Relaxed structures: Fm-3m Ar(110) on I4/mmm Bi2O2Se(103)

7 cells of Ar(110) on 4 of Bi2O2Se(103), with [1-11] along [3-1-1]; the film is strained by +3.0% and −4.0% in the plane and +1.5% along its normal. The learned potential PET-MAD placed the film on the substrate, for up to three pairs of terminations. DFT then relaxed up to 6 Å on each side of the interface, with the rest of the substrate held and the rest of the film rigid, and the same atoms of each slab alone.

The interface (Ar70Bi64O64Se32), relaxed in r2SCAN+rVV10:
230
Lattice="1.9422 8.4443 0 -15.538 0 0 0 0 56" pbc="T T F"
O -13.624 6.685 7.373
O -9.74 6.685 7.373
O -5.855 6.685 7.373
O -1.971 6.685 7.373
Bi -13.619 4.446 7.903
Bi -9.734 4.446 7.903
Bi -5.85 4.446 7.903
Bi -1.965 4.446 7.903
Se -11.666 1.991 8.168
Se -7.782 1.991 8.168
Se -3.897 1.991 8.168
Se -0.012 1.991 8.168
Bi -11.733 7.522 8.207
Bi -7.849 7.522 8.207
Bi -3.965 7.522 8.207
Bi -0.08 7.522 8.207
O -11.674 5.377 8.712
O -7.789 5.377 8.712
O -3.905 5.377 8.712
O -0.021 5.377 8.712
O -13.605 4.138 10.097
O -9.721 4.138 10.097
O -5.836 4.138 10.097
O -1.952 4.138 10.097
Bi -13.6 1.848 10.501
Bi -9.716 1.848 10.501
Bi -5.831 1.848 10.501
Bi -1.946 1.848 10.501
Se -13.57 7.634 10.731
Se -9.685 7.634 10.731
Se -5.801 7.634 10.731
Se -1.916 7.634 10.731
Bi -11.665 4.982 11.051
Bi -7.78 4.982 11.051
Bi -3.895 4.982 11.051
Bi -0.011 4.982 11.051
O -11.661 2.798 11.519
O -7.777 2.798 11.519
O -3.892 2.798 11.519
O -0.008 2.798 11.519
O -13.596 1.405 12.883
O -9.711 1.405 12.883
O -5.827 1.405 12.883
O -1.942 1.405 12.883
Bi -11.653 7.597 13.418
Bi -7.769 7.597 13.418
Bi -3.885 7.597 13.418
Bi 0 7.597 13.418
Se -13.596 4.957 13.585
Se -9.711 4.957 13.585
Se -5.827 4.957 13.585
Se -1.942 4.957 13.585
Bi -11.653 2.318 13.753
Bi -7.769 2.318 13.753
Bi -3.885 2.318 13.753
Bi 0 2.318 13.753
O -11.653 0.065 14.288
O -7.769 0.065 14.288
O -3.885 0.065 14.288
O 0 0.065 14.288
O -11.653 7.169 15.694
O -7.769 7.169 15.694
O -3.884 7.169 15.694
O 0 7.169 15.694
Bi -11.653 4.916 16.23
Bi -7.769 4.916 16.23
Bi -3.885 4.916 16.23
Bi 0 4.916 16.23
Se -13.596 2.277 16.397
Se -9.711 2.277 16.397
Se -5.827 2.277 16.397
Se -1.942 2.277 16.397
Bi -13.596 8.082 16.564
Bi -9.711 8.082 16.564
Bi -5.827 8.082 16.564
Bi -1.942 8.082 16.564
O -13.596 5.829 17.1
O -9.711 5.829 17.1
O -5.827 5.829 17.1
O -1.942 5.829 17.1
O -11.653 4.489 18.506
O -7.769 4.489 18.506
O -3.884 4.489 18.506
O 0 4.489 18.506
Bi -11.653 2.236 19.041
Bi -7.769 2.236 19.041
Bi -3.885 2.236 19.041
Bi 0 2.236 19.041
Se -11.653 8.041 19.209
Se -7.769 8.041 19.209
Se -3.884 8.041 19.209
Se 0 8.041 19.209
Bi -13.596 5.402 19.376
Bi -9.711 5.402 19.376
Bi -5.827 5.402 19.376
Bi -1.942 5.402 19.376
O -13.596 3.149 19.912
O -9.711 3.149 19.912
O -5.827 3.149 19.912
O -1.942 3.149 19.912
O -11.653 1.809 21.317
O -7.769 1.809 21.317
O -3.884 1.809 21.317
O 0 1.809 21.317
Bi -13.596 8 21.853
Bi -9.711 8 21.853
Bi -5.827 8 21.853
Bi -1.942 8 21.853
Se -11.653 5.361 22.02
Se -7.769 5.361 22.02
Se -3.884 5.361 22.02
Se 0 5.361 22.02
Bi -13.596 2.721 22.188
Bi -9.711 2.721 22.188
Bi -5.827 2.721 22.188
Bi -1.942 2.721 22.188
O -13.596 0.469 22.723
O -9.711 0.469 22.723
O -5.827 0.469 22.723
O -1.942 0.469 22.723
O -13.588 7.534 24.093
O -9.705 7.531 24.091
O -5.815 7.534 24.093
O -1.932 7.531 24.095
Bi -13.554 5.355 24.6
Bi -9.672 5.357 24.591
Bi -5.786 5.353 24.592
Bi -1.897 5.356 24.6
Se -11.75 2.672 24.92
Se -7.86 2.671 24.912
Se -3.979 2.669 24.919
Se -0.098 2.672 24.928
Bi -13.559 0.041 25.085
Bi -9.674 0.04 25.087
Bi -5.794 0.038 25.081
Bi -1.905 0.041 25.083
O -11.627 6.191 25.527
O -7.743 6.191 25.522
O -3.856 6.189 25.527
O 0.028 6.193 25.532
O -13.545 4.937 26.898
O -9.662 4.94 26.895
O -5.783 4.935 26.888
O -1.886 4.942 26.909
Bi -9.467 2.821 27.446
Bi -5.584 2.818 27.444
Se -5.819 8.279 27.445
Bi -13.352 2.824 27.463
Bi -1.688 2.822 27.463
Se -13.576 8.272 27.452
Se -9.694 8.265 27.461
Se -1.924 8.264 27.482
Bi -11.58 5.918 27.724
Bi -7.698 5.916 27.718
Bi -3.816 5.915 27.72
Bi 0.074 5.928 27.73
O -7.693 3.647 28.31
O 0.087 3.646 28.326
O -11.574 3.652 28.32
O -3.809 3.653 28.296
Ar -13.494 1.101 30.724
Ar -9.776 1.519 30.668
Ar -2.079 5.287 30.76
Ar -5.149 2.12 30.986
Ar 0.742 7.681 31.038
Ar -4.996 7.615 31.126
Ar -7.948 5.682 31.425
Ar -11.466 6.05 31.522
Ar -14.467 4.238 31.915
Ar -1.962 2.25 32.62
Ar -4.74 4.913 33.271
Ar -2.054 7.703 33.316
Ar -7.788 2.652 33.351
Ar -11.259 0.051 33.493
Ar -14.344 1.567 34.347
Ar -11.258 3.692 34.366
Ar -13.888 6.73 34.52
Ar -5.36 8.055 34.969
Ar -1.421 4.646 35.094
Ar -4.517 2.109 35.24
Ar -8.081 5.68 35.151
Ar -10.385 0.329 36.957
Ar -1.229 1.535 36.957
Ar -7.611 2.741 36.957
Ar -13.992 3.948 36.957
Ar -4.836 5.154 36.957
Ar -11.218 6.36 36.957
Ar -2.061 7.567 36.957
Ar -13.576 0.932 38.814
Ar -4.42 2.138 38.814
Ar -10.801 3.344 38.814
Ar -1.645 4.551 38.814
Ar -8.027 5.757 38.814
Ar 1.129 6.963 38.814
Ar -5.252 8.17 38.814
Ar -10.385 0.329 40.671
Ar -1.229 1.535 40.671
Ar -7.611 2.741 40.671
Ar -13.992 3.948 40.671
Ar -4.836 5.154 40.671
Ar -11.218 6.36 40.671
Ar -2.061 7.567 40.671
Ar -13.576 0.932 42.527
Ar -4.42 2.138 42.527
Ar -10.801 3.344 42.527
Ar -1.645 4.551 42.527
Ar -8.027 5.757 42.527
Ar 1.129 6.963 42.527
Ar -5.252 8.17 42.527
Ar -10.405 0.346 44.559
Ar -1.248 1.552 44.559
Ar -7.63 2.759 44.559
Ar -14.011 3.965 44.559
Ar -4.855 5.171 44.559
Ar -11.237 6.378 44.559
Ar -2.081 7.584 44.559
Ar -13.581 0.938 46.482
Ar -4.425 2.144 46.482
Ar -10.806 3.35 46.482
Ar -1.65 4.557 46.482
Ar -8.032 5.763 46.482
Ar 1.125 6.969 46.482
Ar -5.257 8.176 46.482
Ar -10.384 0.338 48.449
Ar -1.228 1.545 48.449
Ar -7.61 2.751 48.449
Ar -13.991 3.957 48.449
Ar -4.835 5.164 48.449
Ar -11.217 6.37 48.449
Ar -2.061 7.576 48.449

The strained slab of Fm-3m Ar(110) alone (Ar70), relaxed in r2SCAN+rVV10:
70
Lattice="1.9422 8.4443 0 -15.538 0 0 0 0 32" pbc="T T F"
Ar -5.282 3.137 6.805
Ar -2.355 5.708 6.983
Ar -13.432 1.038 7.337
Ar -10.009 2.494 7.524
Ar 0.83 7.686 7.607
Ar -7.809 5.759 7.754
Ar -4.99 8.35 7.823
Ar 0.71 4.194 8.584
Ar -11.441 5.801 8.587
Ar -2.401 2.363 8.886
Ar -7.405 2.818 9.921
Ar -4.656 5.224 9.874
Ar -1.934 7.716 10.02
Ar -9.176 8.438 9.964
Ar -14.187 1.619 10.994
Ar -13.897 6.814 11.175
Ar -10.905 3.384 11.319
Ar -5.497 8.197 11.639
Ar -1.391 4.612 11.667
Ar -8.09 5.698 11.812
Ar -4.434 2.222 11.902
Ar -10.37 0.393 13.703
Ar -1.214 1.599 13.703
Ar -7.596 2.805 13.703
Ar -13.977 4.012 13.703
Ar -4.821 5.218 13.703
Ar -11.203 6.424 13.703
Ar -2.046 7.631 13.703
Ar -13.561 0.996 15.56
Ar -4.405 2.202 15.56
Ar -10.787 3.408 15.56
Ar -1.63 4.615 15.56
Ar -8.012 5.821 15.56
Ar 1.144 7.027 15.56
Ar -5.237 8.234 15.56
Ar -10.37 0.393 17.417
Ar -1.214 1.599 17.417
Ar -7.596 2.805 17.417
Ar -13.977 4.012 17.417
Ar -4.821 5.218 17.417
Ar -11.203 6.424 17.417
Ar -2.046 7.631 17.417
Ar -13.561 0.996 19.273
Ar -4.405 2.202 19.273
Ar -10.787 3.408 19.273
Ar -1.63 4.615 19.273
Ar -8.012 5.821 19.273
Ar 1.144 7.027 19.273
Ar -5.237 8.234 19.273
Ar -10.39 0.41 21.305
Ar -1.233 1.616 21.305
Ar -7.615 2.823 21.305
Ar -13.997 4.029 21.305
Ar -4.84 5.235 21.305
Ar -11.222 6.442 21.305
Ar -2.066 7.648 21.305
Ar -13.566 1.002 23.228
Ar -4.41 2.208 23.228
Ar -10.791 3.414 23.228
Ar -1.635 4.621 23.228
Ar -8.017 5.827 23.228
Ar 1.139 7.033 23.228
Ar -5.242 8.24 23.228
Ar -10.37 0.402 25.195
Ar -1.213 1.609 25.195
Ar -7.595 2.815 25.195
Ar -13.977 4.021 25.195
Ar -4.82 5.228 25.195
Ar -11.202 6.434 25.195
Ar -2.046 7.64 25.195
